Relaxed structures: Fm-3m NaCl(110) on Fd-3m ZnAl2O4(110)

2 cells of NaCl(110) on 1 of ZnAl2O4(110), with [001] along [1-10]; the film is strained by +2.7% and +2.7% in the plane and −1.8% along its normal. The learned potential PET-MAD placed the film on the substrate, for up to three pairs of terminations. DFT then relaxed up to 6 Å on each side of the interface, with the rest of the substrate held and the rest of the film rigid, and the same atoms of each slab alone.

The interface (28 Al, 20 Cl, 20 Na, 56 O and 14 Zn atoms), relaxed in r2SCAN+rVV10:
138
Lattice="5.7 0 0 0 8.0611 0 0 0 53.76" pbc="T T F"
O 2.866 4.608 7.263
O 2.851 1.198 7.747
Al 2.853 3.015 7.794
Zn 2.852 5.989 8.572
O 1.526 2.832 9.02
O 4.173 2.827 9.028
O 1.37 7.19 9.017
O 4.332 7.191 9.02
Al 1.566 0.882 9.088
Al 4.135 0.881 9.093
Zn 5.697 3.913 9.152
O 0.002 0.923 10.078
Al 0.001 7.003 10.221
O 2.848 1.16 10.369
Al 2.848 3.041 10.488
O 2.85 4.896 10.525
O 0 5.151 10.527
Zn 0 1.968 11.791
O 1.558 3.135 11.832
O 4.139 3.135 11.833
Al 1.438 5.068 11.8
Al 4.261 5.068 11.799
O 1.243 6.94 11.805
O 4.456 6.94 11.805
Zn 2.85 7.971 11.871
O 2.85 4.924 13.069
O 0 5.153 13.069
Al 2.85 3.023 13.231
Al 0 7.053 13.231
O 0 0.893 13.393
O 2.85 1.122 13.393
Al 1.425 1.008 14.656
Al 4.275 1.008 14.656
O 1.587 2.908 14.656
O 4.113 2.908 14.656
Zn 0 4.03 14.656
Zn 2.85 6.046 14.656
O 1.263 7.168 14.656
O 4.437 7.168 14.656
O 0 0.893 15.919
O 2.85 1.122 15.919
Al 2.85 3.023 16.081
Al 0 7.053 16.081
O 2.85 4.924 16.243
O 0 5.153 16.243
Zn 2.85 0 17.506
Zn 0 2.015 17.506
O 1.587 3.137 17.506
O 4.113 3.137 17.506
Al 1.425 5.038 17.506
Al 4.275 5.038 17.506
O 1.263 6.939 17.506
O 4.437 6.939 17.506
O 2.85 4.924 18.769
O 0 5.153 18.769
Al 2.85 3.023 18.931
Al 0 7.053 18.931
O 0 0.893 19.093
O 2.85 1.122 19.093
Al 1.425 1.008 20.356
Al 4.275 1.008 20.356
O 1.587 2.908 20.356
O 4.113 2.908 20.356
Zn 0 4.03 20.356
Zn 2.85 6.046 20.356
O 1.263 7.168 20.356
O 4.437 7.168 20.356
O 0 0.893 21.619
O 2.85 1.122 21.619
Al 2.85 3.023 21.781
Al 0 7.053 21.781
O 2.85 4.924 21.943
O 0 5.153 21.943
Zn 2.852 7.961 23.117
Zn 0.001 1.989 23.228
O 1.564 3.14 23.174
O 4.128 3.132 23.157
Al 1.426 5.048 23.215
Al 4.282 5.053 23.212
O 1.25 6.921 23.215
O 4.466 6.936 23.225
Al 2.835 3.023 24.516
O 2.863 4.902 24.478
O 0.006 5.129 24.528
O 2.812 1.129 24.637
Al 0.064 6.994 24.783
O 0.073 0.905 24.909
Al 4.182 0.923 25.833
O 4.169 2.758 25.828
Al 1.587 0.892 25.965
O 1.531 2.943 26.012
O 1.443 7.17 26.006
O 4.419 7.246 26.021
Zn 5.529 4.079 26.148
Zn 2.97 5.99 26.185
Al 2.9 3.081 27.177
O 2.936 1.234 27.266
O 3.794 4.609 27.412
Cl 1.347 3.747 28.964
Na 3.585 7.999 28.997
Cl 0.685 7.973 29.212
Na 4.425 4.38 29.491
Na 1.025 1.92 30.977
Cl 3.886 2.139 31.017
Na 1.049 6.214 31.141
Cl 3.814 6.219 31.209
Cl 0.956 4.114 32.943
Na 3.889 0.177 33.022
Na 3.801 4.114 33.021
Cl 1.029 0.124 33.084
Na 0.992 2.134 34.963
Cl 3.842 2.134 34.963
Na 0.992 6.165 34.963
Cl 3.842 6.165 34.963
Cl 0.992 0.119 36.89
Na 3.842 0.119 36.89
Cl 0.992 4.149 36.89
Na 3.842 4.149 36.89
Na 0.992 2.134 38.817
Cl 3.842 2.134 38.817
Na 0.992 6.165 38.817
Cl 3.842 6.165 38.817
Cl 0.992 0.119 40.744
Na 3.842 0.119 40.744
Cl 0.992 4.149 40.744
Na 3.842 4.149 40.744
Na 0.989 2.135 42.639
Na 0.989 6.165 42.639
Cl 3.843 2.134 42.683
Cl 3.843 6.164 42.683
Cl 0.993 0.12 44.586
Cl 0.993 4.15 44.586
Na 3.849 0.121 44.674
Na 3.849 4.152 44.674
Na 0.994 2.133 46.341
Na 0.994 6.164 46.341
Cl 3.846 2.135 46.53
Cl 3.846 6.165 46.53

The strained slab of Fm-3m NaCl(110) alone (20 Cl and 20 Na atoms), relaxed in r2SCAN+rVV10:
40
Lattice="5.7 0 0 0 8.0611 0 0 0 30.72" pbc="T T F"
Cl 0.997 0.12 6.68
Cl 0.99 4.149 6.682
Na 3.837 0.121 6.869
Na 3.82 4.151 6.869
Na 0.992 2.136 8.534
Na 0.994 6.166 8.531
Cl 3.841 2.137 8.631
Cl 3.841 6.168 8.631
Cl 0.992 0.121 10.537
Cl 0.994 4.152 10.537
Na 3.841 0.121 10.579
Na 3.849 4.153 10.577
Na 0.994 2.137 12.473
Cl 3.844 2.137 12.473
Na 0.994 6.168 12.473
Cl 3.844 6.168 12.473
Cl 0.994 0.122 14.399
Na 3.844 0.122 14.399
Cl 0.994 4.152 14.399
Na 3.844 4.152 14.399
Na 0.994 2.137 16.326
Cl 3.844 2.137 16.326
Na 0.994 6.168 16.326
Cl 3.844 6.168 16.326
Cl 0.994 0.122 18.253
Na 3.844 0.122 18.253
Cl 0.994 4.152 18.253
Na 3.844 4.152 18.253
Na 0.991 2.137 20.148
Na 0.991 6.168 20.148
Cl 3.845 2.136 20.192
Cl 3.845 6.167 20.192
Cl 0.995 0.123 22.095
Cl 0.995 4.153 22.095
Na 3.852 0.124 22.184
Na 3.852 4.155 22.184
Na 0.996 2.136 23.851
Na 0.996 6.167 23.851
Cl 3.848 2.138 24.04
Cl 3.848 6.168 24.04
